Relaxed structures: amorphous Hf58Al27Ti15 oxide

A learned potential made each cell by melting and quenching, and DFT then relaxed it at 0 K.

A cell of the glass, with its volume free (Al10Hf20O65Ti5), relaxed in r2SCAN+rVV10:
100
Lattice="10.3861 0 0 0 10.3861 0 0 0 10.3861" pbc="T T T"
O 2.495 5.15 0.101
O 3.176 8.024 0.375
O 7.23 3.278 0.541
O 5.012 5.184 0.465
Al 6.781 5.048 0.551
Hf 0.495 5.448 0.604
O 5.413 0.124 0.653
Al 9.003 2.844 0.86
O 7.935 8.931 1.012
Ti 0.559 0.715 1.142
O 0.463 2.68 1.188
O 0.801 9.23 1.242
O 4.735 2.414 1.304
O 5.248 8.032 1.432
O 8.939 1.171 1.505
O 9.219 4.547 1.498
O 7.278 6.279 1.685
Hf 3.564 4.395 1.766
O 10.338 6.846 2.017
Al 6.837 8.077 2.086
O 1.512 4.816 2.323
Al 3.72 8.032 2.443
Ti 5.006 0.83 2.467
O 3.643 9.903 2.587
O 2.75 2.817 2.746
Al 0.301 8.472 2.724
O 1.117 0.808 2.894
O 3.454 6.217 2.927
O 6.633 2.058 3.129
Hf 8.732 6.027 3.092
O 6.409 9.904 3.119
Hf 0.79 2.959 3.179
Hf 8.215 0.689 3.321
O 1.977 8.232 3.332
O 4.764 4.038 3.524
O 9.486 9.506 3.48
O 7.507 7.634 3.694
Hf 1.441 6.17 3.964
O 4.76 7.927 4.035
O 9.329 2.252 4.146
O 7.744 4.585 4.148
O 10.257 4.689 4.089
O 4.209 1.274 4.18
Hf 2.511 0.001 4.296
Ti 6.32 3.473 4.254
Al 3.464 2.918 4.386
O 10.068 7.216 4.382
O 2.661 4.639 4.867
O 1.776 2.201 5.002
Hf 4.209 6.244 5.03
Hf 6.323 8.763 5.046
O 7.851 10.308 5.241
O 0.923 9.684 5.404
Hf 9.099 3.782 5.569
Hf 9.44 8.848 5.56
O 5.616 4.929 5.69
O 2.376 6.979 5.656
O 6.782 2.569 5.844
O 3.364 9.513 6.108
O 3.941 2.898 6.185
O 7.742 7.763 6.204
O 0.354 4.66 6.541
O 5.203 7.494 6.472
Al 1.841 8.683 6.649
Hf 2.053 3.556 6.659
O 5.891 9.986 6.786
O 9.241 2.377 7.033
O 8.053 4.908 7.015
O 0.201 7.8 6.971
Hf 7.417 0.893 7.089
Hf 5.45 3.602 7.236
O 9.113 10.176 7.343
Al 4.531 8.978 7.454
Hf 6.882 6.709 7.746
O 2.652 5.075 7.874
Hf 0.88 6.205 7.885
O 1.762 2.141 8.024
O 1.489 9.998 7.997
O 5.261 5.335 8.206
O 2.577 7.643 8.178
Hf 10.381 1.085 8.259
O 6.909 2.712 8.349
Ti 8.529 3.979 8.627
Al 2.988 1.082 8.837
O 4.401 2.246 8.794
O 8.05 7.886 8.822
O 3.912 9.918 8.918
O 5.273 7.848 8.962
O 7.146 0.356 9.126
O 10.177 4.864 9.094
Hf 3.824 6.192 9.315
O 7.534 5.355 9.373
O 9.344 2.457 9.507
Ti 8.296 9.378 9.737
O 0.623 7.12 9.762
Hf 1.63 8.907 9.764
O 10.009 10.188 9.804
Hf 5.905 1.865 10.098
O 1.982 0.727 10.295
Al 4.755 8.963 10.35

A cell of the glass, with its volume free (Al10Hf21O67Ti5), relaxed in r2SCAN+rVV10:
103
Lattice="10.6452 0 0 0 10.6452 0 0 0 10.6452" pbc="T T T"
O 9.215 2.043 0.107
O 1.381 2.824 0.144
Ti 1.956 9.424 0.231
O 6.344 2.768 0.306
O 0.431 8.34 0.26
Hf 4.711 1.314 0.55
O 8.298 4.73 0.745
O 5.721 5.571 0.742
O 6.074 10.399 0.864
Ti 8.016 2.932 1.098
Hf 4.047 6.742 1.064
Hf 10.218 5.17 1.308
O 9.313 6.915 1.379
O 3.045 5.013 1.472
O 2.793 8.318 1.536
Hf 9.655 9.098 1.545
Hf 0.619 1.661 1.607
Hf 7.283 6.651 1.682
O 7.755 8.777 1.915
O 1.468 10.366 1.965
O 9.624 0.41 2.065
O 4.194 2.376 2.168
O 9.945 3.278 2.232
O 5.438 7.723 2.186
O 4.16 10.538 2.404
O 1.768 3.097 2.729
Hf 6.104 9.576 2.725
O 7.562 2.151 2.776
Hf 3.485 4.071 3.222
O 6.883 4.889 3.158
O 0.204 5.623 3.168
Hf 2.669 9.4 3.357
O 9.95 8.417 3.49
Al 4.341 1.313 3.648
Hf 9.095 1.178 3.837
O 0.461 1.502 3.839
O 4.534 5.794 3.946
O 7.461 7.225 3.887
O 2.372 7.35 3.995
O 7.979 10.171 4.008
O 5.828 0.513 4.087
Hf 0.375 3.737 4.134
O 4.827 2.928 4.429
Hf 6.818 3.271 4.357
Al 6.295 6.037 4.524
Hf 0.452 7.171 4.512
O 4.293 8.939 4.641
O 3.055 0.635 4.71
Al 8.466 8.489 4.668
O 9.083 3.12 4.788
O 2.254 4.412 4.8
O 1.29 9.473 4.932
Ti 3.8 6.987 5.272
Al 6.813 0.105 5.477
Hf 1.121 0.701 5.649
O 6.695 4.733 5.717
O 0.082 5.421 5.691
O 9.751 0.625 5.797
O 7.401 1.784 5.944
O 5.566 7.062 5.887
O 9.643 7.69 5.897
O 7.232 9.089 5.866
O 0.677 2.838 6.124
Hf 3.829 9.924 6.426
O 5.491 0.405 6.701
O 2.972 8.097 6.689
Hf 1.749 4.615 6.831
O 3.423 5.717 6.752
Hf 9.324 2.41 6.868
Al 6.614 8.011 7.075
Ti 9.635 6.244 7.167
O 2.415 0.489 7.329
O 7.778 6.632 7.271
Al 7.007 4.985 7.43
O 8.846 4.383 7.468
O 0.891 6.099 7.903
O 5.039 8.733 7.853
Ti 6.459 1.542 7.954
O 6.317 3.38 8.188
O 8.221 1.28 8.341
O 0 1.538 8.275
Hf 3.809 7.09 8.344
O 5.681 5.791 8.425
O 7.396 9.047 8.351
O 2.051 3.568 8.489
O 9.744 7.255 8.861
Hf 1.895 1.603 9.126
O 5.607 0.678 9.267
O 2.218 8.069 9.333
Al 8.525 8.309 9.439
Al 0.753 7.046 9.51
Al 9.577 0.755 9.577
Hf 5.336 4.343 9.846
O 3.535 5.55 9.777
Hf 5.983 9.24 9.792
O 3.864 2.934 10.09
O 4.565 7.925 10.162
O 9 9.817 10.224
O 3.155 0.256 10.276
O 0.663 0.382 10.342
Al 2.354 4.285 10.358
O 7.219 7.653 10.426
O 0.915 5.533 10.517

A cell of the glass, with its volume free (Al10Hf21O67Ti5), relaxed in r2SCAN+rVV10:
103
Lattice="10.7105 0 0 0 10.7105 0 0 0 10.7105" pbc="T T T"
Hf 8.965 2.634 0.057
Al 6.17 4.479 0.055
O 10.184 4.297 0.431
O 0.758 9.385 0.507
Hf 3.386 2.403 0.563
O 8.265 8.791 0.732
O 7.406 3.588 0.914
Al 1.066 5.019 0.873
O 6.073 5.949 0.956
Al 10.687 0.378 1.111
O 1.688 1.007 1.058
Al 4.566 6.809 1.329
Ti 2.681 10.086 1.275
O 2.266 3.903 1.497
Hf 10.169 7.977 1.606
O 4.069 0.635 1.68
O 1.026 6.585 1.686
Hf 6.779 9.787 1.658
O 7.126 1.026 1.775
O 9.958 1.999 1.884
O 5.541 8.148 1.997
O 4.729 3.034 2.228
O 9.013 6.591 2.37
O 9.963 9.993 2.367
Hf 7.13 6.762 2.548
O 2.675 8.887 2.575
Hf 6.776 2.811 2.695
O 3.667 6.176 2.656
O 6.827 4.805 3.166
Hf 3.35 4.242 3.377
Hf 2.012 7.209 3.39
O 7.606 8.982 3.414
Ti 4.208 1.334 3.482
O 0.202 8.062 3.747
Hf 10.079 2.137 3.893
O 2.859 2.375 4.031
O 1.613 5.117 3.982
O 8.218 3.015 4.211
O 0.685 0.608 4.307
O 5.842 1.871 4.297
O 4.086 10.501 4.26
Hf 9.731 9.599 4.412
O 8.811 0.671 4.469
O 6.794 6.837 4.495
O 4.571 4.778 4.865
Hf 7.421 4.933 5.108
Al 6.838 8.542 5.073
O 0.02 3.307 5.421
O 2.576 7.103 5.404
O 9.243 5.608 5.496
O 6.567 10.253 5.61
Hf 7.359 1.442 5.71
O 5.101 8.216 5.825
O 8.552 8.45 5.786
Hf 0.949 5.258 5.897
Ti 1.449 0.464 5.972
O 2.45 9.606 6.084
Hf 4.403 6.244 6.155
Hf 4.581 10.238 6.187
O 10.657 10.085 6.362
O 7.154 3.408 6.494
Al 9.292 7.046 6.498
O 6.433 5.851 6.633
O 0.329 7.149 6.606
Al 1.807 8.105 6.718
O 3.175 1.136 6.759
O 8.962 1.551 7.032
O 2.616 5.238 7.075
Al 10.135 2.953 7.203
O 5.907 1.299 7.273
O 0.731 1.716 7.411
O 0.066 4.597 7.553
O 4.562 3.725 7.901
Ti 6.186 3.136 8.049
O 8.638 6.614 8.122
O 4.821 9.744 8.123
O 4.658 6.424 8.218
Hf 10.053 0.206 8.259
Al 6.671 6.229 8.284
O 2.4 8.069 8.379
Ti 2.629 1.47 8.505
O 8.032 10.185 8.697
O 10.392 8.977 8.822
O 1.502 0.028 8.871
O 9.367 3.325 8.938
Hf 6.157 0.311 9.117
Hf 3.267 4.987 9.078
O 6.833 4.732 9.162
O 6.576 7.703 9.214
Hf 10.112 5.285 9.317
Hf 4.49 8.209 9.356
O 2.315 3.019 9.488
Hf 8.525 8.325 9.486
Al 1.437 9.086 9.546
O 4.093 1.216 9.64
O 6.925 2.107 9.565
O 1.367 5.451 9.842
O 9.844 0.841 10.274
O 9.784 6.995 10.446
O 4.515 3.969 10.492
O 3.746 6.645 10.523
O 3.12 9.26 10.456
O 5.777 9.729 10.589

A cell of the glass, with its volume free (Al10Hf21O67Ti5), relaxed in r2SCAN+rVV10:
103
Lattice="10.5488 0 0 0 10.5488 0 0 0 10.5488" pbc="T T T"
Hf 9.458 3.326 0.267
Hf 5.168 3.056 0.374
Hf 3.842 6.742 0.396
Hf 3.596 9.905 0.413
Hf 7.097 5.931 0.615
O 8.166 7.741 0.612
O 1.71 0.166 0.666
O 5.576 7.618 0.721
Al 7.541 0.673 0.78
O 3.959 1.417 0.845
O 9.153 1.416 1.061
O 5.177 5.114 1.054
O 0.868 2.492 1.186
O 7.404 3.858 1.197
O 0.048 6.797 1.21
O 10.041 9.307 1.495
O 3.008 8.153 1.797
O 2.826 5.56 1.856
Hf 0.229 0.597 2.004
O 9.902 4.202 2.089
Al 9.178 7.678 2.196
O 6.913 0.213 2.31
O 4.881 3.03 2.442
O 4.299 10.118 2.431
O 7.841 6.233 2.545
Hf 1.516 6.959 2.66
Ti 1.111 3.694 2.806
Ti 3.992 1.338 2.885
Ti 4.438 4.837 2.943
Hf 8.17 4.161 3.105
O 2.189 1.232 3.259
O 5.058 6.561 3.474
O 8.329 8.58 3.518
Hf 4.22 8.482 3.645
O 0.927 5.305 3.685
Al 7.167 9.88 3.742
O 10.395 7.485 3.768
O 7.804 2.395 3.917
O 0.341 2.672 3.932
O 9.792 0.448 3.981
O 3.13 3.989 3.982
O 6.216 4.533 4.032
O 2.618 7.416 4.341
O 6.071 8.661 4.389
O 5.026 1.42 4.456
Hf 6.989 6.761 4.515
O 1.216 9.626 4.573
O 8.667 5.264 4.738
Ti 6.051 2.834 4.981
Hf 9.79 9.047 5.041
Hf 0.998 1.058 5.126
Al 8.638 1.524 5.232
O 3.746 9.552 5.3
Hf 10.426 5.954 5.434
O 7.872 10.352 5.423
Al 2.208 8.56 5.654
O 0.962 4.317 5.97
O 8.746 7.489 5.952
Hf 2.95 3.921 6.055
O 2.617 1.664 6.179
O 10.019 2.127 6.245
O 7.314 2.297 6.227
O 5 3.493 6.373
O 6.358 6.493 6.382
O 0.826 7.593 6.411
O 3.62 5.635 6.602
O 10.52 10.268 6.576
Hf 3.775 0.232 7.066
Al 7.201 10.171 7.157
O 5.693 0.485 7.328
O 2.555 9.154 7.329
O 9.79 5.393 7.386
Hf 0.064 3.529 7.687
O 7.276 4.593 7.66
Hf 5.285 5.276 7.724
Hf 8.087 6.516 7.722
O 8.312 0.691 7.984
O 2.178 3.599 8.028
O 7.255 8.621 7.999
Al 10.04 0.427 8.124
Hf 7.089 2.572 8.242
Hf 1.276 8.182 8.521
O 0.501 1.717 8.788
O 8.904 3.03 8.884
O 3.229 0.622 9
O 5.434 3.588 8.988
O 9.739 7.45 9.113
O 3.908 5.754 9.216
O 6.564 6.562 9.204
O 0.077 9.688 9.232
Al 2.372 4.774 9.331
O 1.483 6.347 9.392
O 0.502 4.252 9.821
O 2.899 8.356 9.839
Ti 6.643 8.617 9.85
O 5.351 9.781 9.923
Hf 2.086 1.9 10.05
Al 10.387 6.044 10.103
O 7.987 9.922 10.23
O 6.676 1.799 10.273
O 8.795 5.283 10.263
Al 9.433 8.871 10.345
O 3.129 3.587 10.457
